Relaxed structures from a DFT study of Cl at the coincidence interface of Cu(111) with N-terminated WC-type TaN(0001)

They can include metastable forms and reference structures, such as a clean host or a free molecule. Learned potentials proposed many of the starting structures, and made any amorphous part.

A slab (ClCu84N36Ta27), relaxed in r2SCAN with the first 30 atoms held:
148
Lattice="7.5849 4.3791 0 -7.5849 4.3791 0 0 0 35.15" pbc="T T F"
Ta 0.838 1.462 13.418
Ta -1.683 2.925 13.418
Ta 3.374 2.925 13.418
Ta -4.218 4.389 13.418
Ta 0.839 4.39 13.418
Ta 5.895 4.39 13.418
Ta -1.69 5.841 13.418
Ta 3.366 5.841 13.418
Ta 0.846 7.304 13.418
N -3.373 2.926 14.565
N 1.684 2.925 14.565
N -0.845 7.305 14.565
N -0.845 1.466 14.683
N -5.901 4.385 14.675
N -0.845 4.385 14.675
N 4.212 4.385 14.675
N -3.373 5.845 14.683
N 1.684 5.845 14.683
Cu 0.448 0.782 16.236
Cu -0.899 2.927 16.236
Cu 4.157 2.927 16.236
Cu -4.612 5.067 16.236
Cu 0.445 5.067 16.236
Cu 5.502 5.067 16.236
Cu -2.08 5.161 16.236
Cu 2.977 5.161 16.236
Cu 1.629 7.306 16.236
Cu -3.373 2.926 16.441
Cu 1.684 2.925 16.441
Cu -0.845 7.305 16.441
N -0.844 1.464 6.496
N -3.372 2.924 6.496
N 1.685 2.924 6.496
N -5.9 4.383 6.496
N -0.844 4.384 6.496
N 4.213 4.383 6.496
N -3.372 5.843 6.496
N 1.685 5.843 6.496
N -0.844 7.303 6.496
Ta 0.84 1.467 7.539
Ta -1.688 2.927 7.539
Ta 3.369 2.927 7.539
Ta -4.216 4.386 7.539
Ta 0.84 4.386 7.539
Ta 5.897 4.386 7.539
Ta -1.688 5.846 7.539
Ta 3.369 5.846 7.539
Ta 0.84 7.306 7.539
N -0.845 1.466 9.104
N -3.373 2.926 9.104
N 1.683 2.926 9.104
N -5.901 4.386 9.104
N -0.845 4.386 9.104
N 4.212 4.386 9.104
N -3.373 5.845 9.104
N 1.683 5.845 9.104
N -0.845 7.305 9.104
Ta 0.841 1.466 10.51
Ta -1.688 2.926 10.51
Ta 3.369 2.926 10.51
Ta -4.216 4.385 10.51
Ta 0.841 4.385 10.509
Ta 5.898 4.385 10.509
Ta -1.687 5.845 10.51
Ta 3.369 5.845 10.509
Ta 0.841 7.305 10.509
N -0.845 1.466 11.932
N -3.373 2.926 11.925
N 1.684 2.926 11.925
N -5.901 4.385 11.931
N -0.845 4.385 11.931
N 4.212 4.385 11.931
N -3.373 5.845 11.932
N 1.684 5.845 11.931
N -0.845 7.305 11.925
Cu -5.906 4.385 18.297
Cu -0.849 4.384 18.3
Cu 4.208 4.384 18.297
Cu -2.107 2.175 18.367
Cu 0.394 2.199 18.364
Cu 2.949 2.174 18.365
Cu -3.363 4.401 18.367
Cu 1.694 4.402 18.364
Cu 6.749 4.4 18.364
Cu -2.135 6.58 18.364
Cu 0.422 6.553 18.365
Cu 2.922 6.579 18.365
Cu -0.852 1.466 20.435
Cu 1.673 1.458 20.412
Cu -4.651 3.66 20.411
Cu -2.11 3.656 20.412
Cu 0.408 3.66 20.411
Cu 2.947 3.656 20.408
Cu 5.464 3.661 20.412
Cu -3.382 5.847 20.435
Cu -0.856 5.839 20.412
Cu 1.674 5.845 20.434
Cu 4.2 5.837 20.411
Cu 0.418 8.036 20.408
Cu 0.412 0.734 22.486
Cu -3.384 2.927 22.473
Cu -0.855 2.929 22.486
Cu 1.675 2.925 22.474
Cu 4.201 2.932 22.486
Cu -4.649 5.115 22.485
Cu -2.119 5.116 22.487
Cu 0.406 5.115 22.485
Cu 2.935 5.114 22.486
Cu 5.463 5.117 22.485
Cu -0.856 7.308 22.474
Cu 1.67 7.307 22.486
Cu 0.407 2.198 24.546
Cu 2.94 2.194 24.548
Cu 1.663 4.382 24.548
Cu 6.726 4.395 24.548
Cu -2.122 6.579 24.546
Cu 0.397 6.574 24.548
Cu 2.934 6.577 24.546
Cu -2.124 2.202 24.55
Cu -5.909 4.384 24.551
Cu -3.384 4.385 24.551
Cu -0.863 4.386 24.554
Cu 4.197 4.395 24.55
Cu -0.861 1.485 26.622
Cu 1.672 1.467 26.591
Cu -4.638 3.653 26.623
Cu -2.124 3.659 26.64
Cu 0.39 3.652 26.623
Cu 2.932 3.66 26.588
Cu 5.46 3.664 26.591
Cu -3.375 5.841 26.622
Cu -0.874 5.84 26.623
Cu 1.664 5.847 26.589
Cu 4.197 5.865 26.623
Cu 0.404 8.038 26.588
Cu 0.409 0.728 28.634
Cu 1.679 2.928 28.634
Cu 4.188 2.942 28.635
Cu -4.684 5.136 28.627
Cu 0.43 5.136 28.624
Cu 2.922 5.108 28.633
Cu 5.458 5.086 28.626
Cu -0.857 7.321 28.634
Cu 1.652 7.308 28.633
Cu -3.428 2.908 28.704
Cu -0.825 2.906 28.705
Cu -2.129 5.164 28.706
Cl -2.123 3.661 30.535

A slab (ClCu84N36Ta27), relaxed in r2SCAN with the first 30 atoms held:
148
Lattice="7.5849 4.3791 0 -7.5849 4.3791 0 0 0 35.15" pbc="T T F"
Ta 0.838 1.462 13.418
Ta -1.683 2.925 13.418
Ta 3.374 2.925 13.418
Ta -4.218 4.389 13.418
Ta 0.839 4.39 13.418
Ta 5.895 4.39 13.418
Ta -1.69 5.841 13.418
Ta 3.366 5.841 13.418
Ta 0.846 7.304 13.418
N -3.373 2.926 14.565
N 1.684 2.925 14.565
N -0.845 7.305 14.565
N -0.845 1.466 14.683
N -5.901 4.385 14.675
N -0.845 4.385 14.675
N 4.212 4.385 14.675
N -3.373 5.845 14.683
N 1.684 5.845 14.683
Cu 0.448 0.782 16.236
Cu -0.899 2.927 16.236
Cu 4.157 2.927 16.236
Cu -4.612 5.067 16.236
Cu 0.445 5.067 16.236
Cu 5.502 5.067 16.236
Cu -2.08 5.161 16.236
Cu 2.977 5.161 16.236
Cu 1.629 7.306 16.236
Cu -3.373 2.926 16.441
Cu 1.684 2.925 16.441
Cu -0.845 7.305 16.441
Cl -0.845 1.467 4.667
N -0.846 1.467 6.373
N -3.352 2.893 6.492
N 1.643 2.924 6.492
N -5.942 4.389 6.492
N -0.827 4.35 6.492
N 4.234 4.42 6.492
N -3.373 5.846 6.513
N 1.683 5.846 6.488
N -0.827 7.342 6.492
Ta 3.369 2.926 7.542
Ta -4.216 4.385 7.543
Ta 0.849 4.4 7.537
Ta -1.688 5.845 7.543
Ta 3.352 5.845 7.537
Ta 0.849 7.291 7.537
Ta 0.885 1.466 7.566
Ta -1.71 2.965 7.567
Ta 5.875 4.347 7.566
N -0.845 1.466 9.031
N -3.375 2.937 9.107
N 1.694 2.922 9.107
N -5.891 4.389 9.106
N -0.853 4.393 9.106
N 4.21 4.374 9.106
N -3.373 5.845 9.122
N 1.684 5.845 9.112
N -0.853 7.297 9.106
Ta 0.84 1.466 10.504
Ta -1.687 2.924 10.504
Ta 3.37 2.924 10.514
Ta -4.215 4.387 10.514
Ta 0.84 4.384 10.509
Ta 5.898 4.386 10.504
Ta -1.689 5.845 10.514
Ta 3.371 5.845 10.509
Ta 0.84 7.306 10.509
N -0.845 1.466 11.928
N -3.37 2.924 11.925
N 1.681 2.924 11.925
N -5.903 4.387 11.93
N -0.845 4.383 11.93
N 4.214 4.386 11.93
N -3.373 5.845 11.934
N 1.683 5.845 11.93
N -0.845 7.308 11.925
Cu -5.909 4.382 18.298
Cu -0.852 4.382 18.298
Cu 4.204 4.382 18.298
Cu -2.11 2.172 18.366
Cu 0.391 2.198 18.364
Cu 2.947 2.172 18.367
Cu -3.365 4.399 18.366
Cu 1.691 4.399 18.366
Cu 6.748 4.399 18.366
Cu -2.137 6.577 18.364
Cu 0.418 6.552 18.366
Cu 2.919 6.577 18.364
Cu -0.859 1.462 20.435
Cu 1.666 1.453 20.411
Cu -4.656 3.656 20.411
Cu -2.116 3.652 20.412
Cu 0.401 3.656 20.411
Cu 2.941 3.652 20.412
Cu 5.458 3.656 20.411
Cu -3.387 5.841 20.435
Cu -0.862 5.832 20.411
Cu 1.669 5.841 20.435
Cu 4.195 5.832 20.411
Cu 0.412 8.031 20.412
Cu 0.401 0.729 22.487
Cu -3.392 2.919 22.474
Cu -0.863 2.921 22.486
Cu 1.665 2.919 22.474
Cu 4.193 2.921 22.486
Cu -4.658 5.108 22.486
Cu -2.127 5.108 22.487
Cu 0.399 5.108 22.486
Cu 2.93 5.108 22.487
Cu 5.455 5.108 22.486
Cu -0.863 7.298 22.474
Cu 1.665 7.301 22.486
Cu -2.133 2.188 24.548
Cu 0.397 2.189 24.549
Cu 2.923 2.188 24.548
Cu -3.397 4.377 24.549
Cu 1.66 4.377 24.548
Cu 6.716 4.377 24.548
Cu -2.132 6.568 24.549
Cu 0.395 6.568 24.548
Cu 2.925 6.568 24.549
Cu -5.925 4.378 24.551
Cu -0.869 4.378 24.551
Cu 4.188 4.378 24.551
Cu -0.871 1.458 26.608
Cu 1.658 1.458 26.609
Cu -4.663 3.648 26.609
Cu -2.135 3.648 26.609
Cu 0.394 3.648 26.609
Cu 2.922 3.648 26.609
Cu 5.45 3.648 26.609
Cu -3.399 5.837 26.608
Cu -0.871 5.837 26.609
Cu 1.658 5.837 26.608
Cu 4.186 5.837 26.609
Cu 0.394 8.027 26.609
Cu -0.874 7.296 28.65
Cu 0.39 0.727 28.65
Cu -3.402 2.916 28.65
Cu -0.874 2.917 28.65
Cu 1.655 2.917 28.65
Cu 4.183 2.917 28.65
Cu -4.667 5.106 28.65
Cu -2.138 5.106 28.65
Cu 0.39 5.106 28.65
Cu 2.918 5.106 28.65
Cu 5.447 5.106 28.65
Cu 1.654 7.296 28.65

A slab (ClCu83N36Ta27), relaxed in r2SCAN with the first 30 atoms held:
147
Lattice="7.5849 4.3791 0 -7.5849 4.3791 0 0 0 35.15" pbc="T T F"
Ta 0.838 1.462 13.418
Ta -1.683 2.925 13.418
Ta 3.374 2.925 13.418
Ta -4.218 4.389 13.418
Ta 0.839 4.39 13.418
Ta 5.895 4.39 13.418
Ta -1.69 5.841 13.418
Ta 3.366 5.841 13.418
Ta 0.846 7.304 13.418
N -3.373 2.926 14.565
N 1.684 2.925 14.565
N -0.845 7.305 14.565
N -0.845 1.466 14.683
N -5.901 4.385 14.675
N -0.845 4.385 14.675
N 4.212 4.385 14.675
N -3.373 5.845 14.683
N 1.684 5.845 14.683
Cu 0.448 0.782 16.236
Cu -0.899 2.927 16.236
Cu 4.157 2.927 16.236
Cu -4.612 5.067 16.236
Cu 0.445 5.067 16.236
Cu 5.502 5.067 16.236
Cu -2.08 5.161 16.236
Cu 2.977 5.161 16.236
Cu 1.629 7.306 16.236
Cu -3.373 2.926 16.441
Cu 1.684 2.925 16.441
Cu -0.845 7.305 16.441
N -0.844 1.464 6.495
N -3.372 2.924 6.496
N 1.684 2.924 6.496
N -5.901 4.384 6.495
N -0.844 4.384 6.495
N 4.213 4.383 6.495
N -3.372 5.843 6.495
N 1.684 5.843 6.495
N -0.844 7.303 6.496
Ta 0.84 1.467 7.539
Ta -1.688 2.927 7.539
Ta 3.368 2.927 7.539
Ta -4.217 4.386 7.539
Ta 0.84 4.386 7.539
Ta 5.897 4.386 7.539
Ta -1.688 5.846 7.539
Ta 3.368 5.846 7.539
Ta 0.84 7.306 7.539
N -0.845 1.466 9.103
N -3.374 2.926 9.104
N 1.683 2.926 9.104
N -5.902 4.386 9.103
N -0.845 4.386 9.103
N 4.211 4.386 9.103
N -3.374 5.845 9.103
N 1.683 5.845 9.103
N -0.845 7.305 9.104
Ta 0.841 1.466 10.509
Ta -1.688 2.926 10.509
Ta 3.369 2.926 10.509
Ta -4.216 4.385 10.509
Ta 0.841 4.385 10.509
Ta 5.897 4.385 10.509
Ta -1.687 5.845 10.509
Ta 3.369 5.845 10.509
Ta 0.84 7.305 10.509
N -0.845 1.466 11.931
N -3.373 2.926 11.925
N 1.684 2.925 11.925
N -5.901 4.385 11.93
N -0.845 4.386 11.93
N 4.212 4.385 11.93
N -3.373 5.845 11.932
N 1.683 5.845 11.931
N -0.845 7.305 11.925
Cu -5.902 4.385 18.299
Cu -0.845 4.385 18.298
Cu 4.211 4.386 18.298
Cu -2.104 2.175 18.365
Cu 0.399 2.202 18.365
Cu 2.954 2.175 18.367
Cu -3.359 4.402 18.366
Cu 1.697 4.401 18.364
Cu 6.756 4.4 18.365
Cu -2.13 6.58 18.368
Cu 0.425 6.557 18.366
Cu 2.928 6.58 18.365
Cu -0.843 1.468 20.431
Cu 1.681 1.46 20.415
Cu -4.641 3.662 20.415
Cu -2.101 3.658 20.412
Cu 0.417 3.661 20.414
Cu 2.956 3.659 20.412
Cu 5.472 3.664 20.411
Cu -3.374 5.847 20.439
Cu -0.847 5.838 20.411
Cu 1.684 5.848 20.431
Cu 4.209 5.841 20.414
Cu 0.428 8.037 20.413
Cu 0.422 0.737 22.49
Cu -3.369 2.93 22.477
Cu -0.84 2.928 22.482
Cu 1.689 2.929 22.477
Cu 4.215 2.932 22.489
Cu -4.636 5.118 22.493
Cu -2.105 5.117 22.489
Cu 0.422 5.118 22.484
Cu 2.95 5.12 22.482
Cu 5.478 5.119 22.484
Cu -0.843 7.307 22.47
Cu 1.684 7.31 22.49
Cu -2.102 2.207 24.549
Cu 0.431 2.199 24.544
Cu -0.835 4.386 24.548
Cu 1.695 4.389 24.549
Cu 4.215 4.397 24.548
Cu 6.738 4.383 24.549
Cu -2.105 6.579 24.549
Cu 0.415 6.577 24.549
Cu 2.954 6.586 24.544
Cu 2.955 2.201 24.557
Cu -5.895 4.391 24.557
Cu -3.367 4.392 24.557
Cu -0.834 1.471 26.581
Cu 1.715 1.461 26.636
Cu 2.967 3.648 26.623
Cu 5.462 3.648 26.62
Cu -4.627 3.689 26.636
Cu -2.108 3.68 26.623
Cu 0.434 3.654 26.595
Cu -3.379 5.844 26.635
Cu -0.86 5.84 26.62
Cu 1.691 5.856 26.581
Cu 4.216 5.862 26.595
Cu 0.432 8.045 26.596
Cu 0.401 0.744 28.603
Cu -3.365 2.894 28.62
Cu -0.831 2.921 28.632
Cu 1.658 2.952 28.62
Cu 0.434 5.116 28.634
Cu 2.948 5.133 28.631
Cu 5.482 5.131 28.634
Cu -0.809 7.328 28.62
Cu 1.679 7.289 28.604
Cu 4.202 2.963 28.698
Cu -2.084 5.092 28.698
Cl -3.356 5.858 30.405

A slab (ClCu84N36Ta27), relaxed in r2SCAN with the first 30 atoms held:
148
Lattice="7.5849 4.3791 0 -7.5849 4.3791 0 0 0 35.15" pbc="T T F"
Ta 0.838 1.462 13.418
Ta -1.683 2.925 13.418
Ta 3.374 2.925 13.418
Ta -4.218 4.389 13.418
Ta 0.839 4.39 13.418
Ta 5.895 4.39 13.418
Ta -1.69 5.841 13.418
Ta 3.366 5.841 13.418
Ta 0.846 7.304 13.418
N -3.373 2.926 14.565
N 1.684 2.925 14.565
N -0.845 7.305 14.565
N -0.845 1.466 14.683
N -5.901 4.385 14.675
N -0.845 4.385 14.675
N 4.212 4.385 14.675
N -3.373 5.845 14.683
N 1.684 5.845 14.683
Cu 0.448 0.782 16.236
Cu -0.899 2.927 16.236
Cu 4.157 2.927 16.236
Cu -4.612 5.067 16.236
Cu 0.445 5.067 16.236
Cu 5.502 5.067 16.236
Cu -2.08 5.161 16.236
Cu 2.977 5.161 16.236
Cu 1.629 7.306 16.236
Cu -3.373 2.926 16.441
Cu 1.684 2.925 16.441
Cu -0.845 7.305 16.441
Cl -1.691 2.921 3.303
Ta -1.688 2.924 5.587
N -0.829 1.436 6.379
N -3.407 2.925 6.379
N -0.829 4.413 6.379
N 1.65 2.925 6.513
N 4.228 4.413 6.514
N -3.357 5.815 6.513
N -5.867 4.444 6.573
N 1.718 5.784 6.573
N -0.914 7.304 6.574
Ta 3.369 2.925 7.469
Ta 0.776 1.453 7.594
Ta -4.195 4.323 7.594
Ta 0.776 4.397 7.594
Ta 5.94 4.434 7.594
Ta -1.645 5.795 7.595
Ta 3.391 5.906 7.593
Ta 0.84 7.304 7.593
N -0.792 1.373 9.135
N -3.48 2.925 9.135
N 1.676 2.925 9.09
N -5.906 4.378 9.134
N 4.216 4.392 9.09
N -0.792 4.477 9.135
N -3.37 5.838 9.09
N 1.679 5.853 9.134
N -0.836 7.305 9.134
Ta -1.688 2.926 10.396
Ta 0.84 1.459 10.522
Ta 3.369 2.925 10.503
Ta -4.221 4.381 10.522
Ta 0.84 4.392 10.522
Ta 5.903 4.383 10.522
Ta -1.681 5.848 10.522
Ta 3.364 5.849 10.522
Ta 0.84 7.305 10.543
N -0.85 1.475 11.919
N -3.361 2.925 11.913
N 1.69 2.926 11.932
N -5.9 4.387 11.946
N -0.85 4.376 11.918
N 4.209 4.38 11.937
N -3.376 5.85 11.937
N 1.685 5.843 11.946
N -0.847 7.305 11.941
Cu -5.898 4.382 18.298
Cu -0.841 4.382 18.298
Cu 4.215 4.382 18.298
Cu -2.1 2.172 18.365
Cu 0.402 2.197 18.366
Cu 2.957 2.172 18.366
Cu -3.355 4.398 18.366
Cu 1.702 4.398 18.366
Cu 6.759 4.398 18.366
Cu -2.127 6.576 18.366
Cu 0.429 6.552 18.365
Cu 2.93 6.576 18.366
Cu -0.839 1.461 20.435
Cu 1.687 1.453 20.411
Cu -4.635 3.656 20.412
Cu -2.096 3.652 20.411
Cu 0.421 3.655 20.412
Cu 2.961 3.651 20.411
Cu 5.478 3.655 20.412
Cu -3.367 5.84 20.435
Cu -0.842 5.832 20.411
Cu 1.689 5.84 20.435
Cu 4.215 5.832 20.411
Cu 0.433 8.031 20.411
Cu 0.43 0.729 22.486
Cu -3.363 2.919 22.474
Cu -0.835 2.921 22.486
Cu 1.694 2.919 22.474
Cu 4.222 2.921 22.486
Cu -4.629 5.108 22.487
Cu -2.098 5.108 22.486
Cu 0.427 5.108 22.487
Cu 2.958 5.108 22.486
Cu 5.484 5.108 22.487
Cu -0.835 7.298 22.474
Cu 1.694 7.301 22.486
Cu -2.098 2.189 24.549
Cu 0.432 2.189 24.548
Cu 2.959 2.189 24.549
Cu -3.361 4.377 24.549
Cu 1.695 4.377 24.548
Cu 6.752 4.377 24.548
Cu -2.096 6.568 24.548
Cu 0.431 6.568 24.548
Cu 2.961 6.569 24.548
Cu -5.89 4.378 24.551
Cu -0.833 4.378 24.551
Cu 4.223 4.378 24.551
Cu -0.83 1.459 26.608
Cu 1.699 1.459 26.609
Cu -4.622 3.649 26.609
Cu -2.094 3.649 26.609
Cu 0.435 3.649 26.609
Cu 2.963 3.648 26.609
Cu 5.491 3.649 26.609
Cu -3.358 5.838 26.608
Cu -0.83 5.838 26.609
Cu 1.699 5.838 26.608
Cu 4.227 5.838 26.609
Cu 0.434 8.028 26.609
Cu 0.434 0.728 28.65
Cu -3.358 2.918 28.65
Cu -0.83 2.918 28.65
Cu 1.698 2.918 28.65
Cu 4.226 2.918 28.65
Cu -4.623 5.107 28.65
Cu -2.095 5.107 28.65
Cu 0.434 5.107 28.65
Cu 2.962 5.107 28.65
Cu 5.49 5.107 28.65
Cu -0.83 7.297 28.65
Cu 1.698 7.297 28.65
